Relaxed structures: C2/c Pd5B2(100) on Fm-3m Ag(100)

4 cells of Pd5B2(100) on 13 of Ag(100), with [001] along [015]; the film is strained by +4.9% and −5.0% in the plane and −0.1% along its normal. The learned potential PET-MAD placed the film on the substrate, for up to three pairs of terminations. DFT then relaxed up to 6 Å on each side of the interface, with the rest of the substrate held and the rest of the film rigid, and the same atoms of each slab alone.

The strained slab of C2/c Pd5B2(100) alone (32 B and 80 Pd atoms), relaxed in r2SCAN+rVV10:
112
Lattice="-8.6606 -5.7737 0 5.7737 -8.6606 0 0 0 25.6" pbc="T T F"
Pd 0.946 -11.152 7.143
Pd -3.452 -9.247 7.142
Pd 5.275 -8.264 7.143
Pd -1.941 -6.822 7.142
Pd 0.878 -6.361 7.142
Pd -6.34 -4.916 7.142
Pd 2.39 -3.936 7.142
Pd -2.008 -2.03 7.141
B -2.208 -12.411 7.604
B 2.125 -9.524 7.604
B -1.495 -8.787 7.601
B -5.093 -8.081 7.603
B 2.834 -5.901 7.602
B -0.763 -5.194 7.603
B -4.383 -4.456 7.601
B -0.052 -1.569 7.601
Pd -1.393 -10.746 8.449
Pd -6.863 -7.232 8.448
Pd -4.28 -6.415 8.448
Pd -2.533 -4.345 8.448
Pd 0.051 -3.528 8.448
Pd -3.977 -11.562 8.45
Pd 0.354 -8.676 8.45
Pd 2.937 -7.859 8.451
Pd -1.999 -13.307 9.557
Pd 2.332 -10.421 9.557
Pd -4.886 -8.976 9.557
Pd -2.244 -8.25 9.554
Pd -0.557 -6.09 9.557
Pd 2.086 -5.362 9.554
Pd -5.13 -3.92 9.554
Pd -0.8 -1.033 9.554
B -1.135 -11.909 10.88
B -4.95 -10.878 10.875
B 3.195 -9.022 10.88
B -0.619 -7.992 10.875
B -4.022 -7.579 10.88
B -7.836 -6.548 10.877
B 0.308 -4.692 10.88
B -3.506 -3.662 10.877
Pd -2.864 -10.647 10.96
Pd -0.119 -10.073 10.962
Pd 1.466 -7.76 10.96
Pd 4.211 -7.186 10.963
Pd -5.751 -6.317 10.959
Pd -3.006 -5.742 10.962
Pd -1.42 -3.43 10.959
Pd 1.325 -2.855 10.962
Pd -1.973 -13.389 12.239
Pd 2.357 -10.502 12.239
Pd -4.86 -9.058 12.239
Pd -2.307 -8.2 12.234
Pd -0.529 -6.171 12.239
Pd 2.023 -5.313 12.234
Pd -5.194 -3.869 12.234
Pd -0.864 -0.982 12.234
Pd -4.128 -11.498 13.45
Pd -1.396 -10.898 13.449
Pd 0.202 -8.611 13.45
Pd 2.934 -8.011 13.449
Pd -7.015 -7.168 13.45
Pd -4.283 -6.567 13.449
Pd -2.684 -4.281 13.45
Pd 0.047 -3.68 13.449
B 0.701 -10.687 13.728
B -3.124 -9.644 13.733
B 5.032 -7.8 13.728
B 1.206 -6.757 13.733
B -2.186 -6.357 13.728
B -6.011 -5.314 13.733
B 2.145 -3.47 13.728
B -1.681 -2.427 13.733
Pd -1.93 -13.23 14.942
Pd 2.401 -10.343 14.942
Pd -4.816 -8.9 14.942
Pd -2.155 -8.2 14.94
Pd -0.486 -6.013 14.942
Pd 2.176 -5.314 14.94
Pd -5.042 -3.87 14.94
Pd -0.711 -0.983 14.94
Pd -2.876 -10.708 15.825
Pd -0.191 -10.046 15.827
Pd 1.455 -7.821 15.825
Pd 4.139 -7.159 15.827
Pd -5.763 -6.378 15.825
Pd -3.078 -5.716 15.827
Pd -1.432 -3.491 15.825
Pd 1.252 -2.829 15.827
B -2.868 -12.517 17.134
B 1.462 -9.63 17.134
B -1.855 -9.343 17.132
B -5.755 -8.186 17.134
B 2.475 -6.456 17.132
B -1.425 -5.3 17.134
B -4.742 -5.013 17.132
B -0.411 -2.126 17.132
Pd -0.78 -12.443 17.403
Pd -5.314 -10.331 17.407
Pd 3.551 -9.556 17.403
Pd -3.667 -8.113 17.403
Pd -0.984 -7.444 17.407
Pd -8.201 -6.001 17.407
Pd 0.664 -5.226 17.403
Pd -3.871 -3.114 17.407
Pd -2.734 -10.711 18.461
Pd -0.138 -9.915 18.464
Pd 1.596 -7.824 18.461
Pd 4.192 -7.028 18.464
Pd -5.621 -6.38 18.461
Pd -3.025 -5.585 18.464
Pd -1.291 -3.494 18.461
Pd 1.305 -2.698 18.464
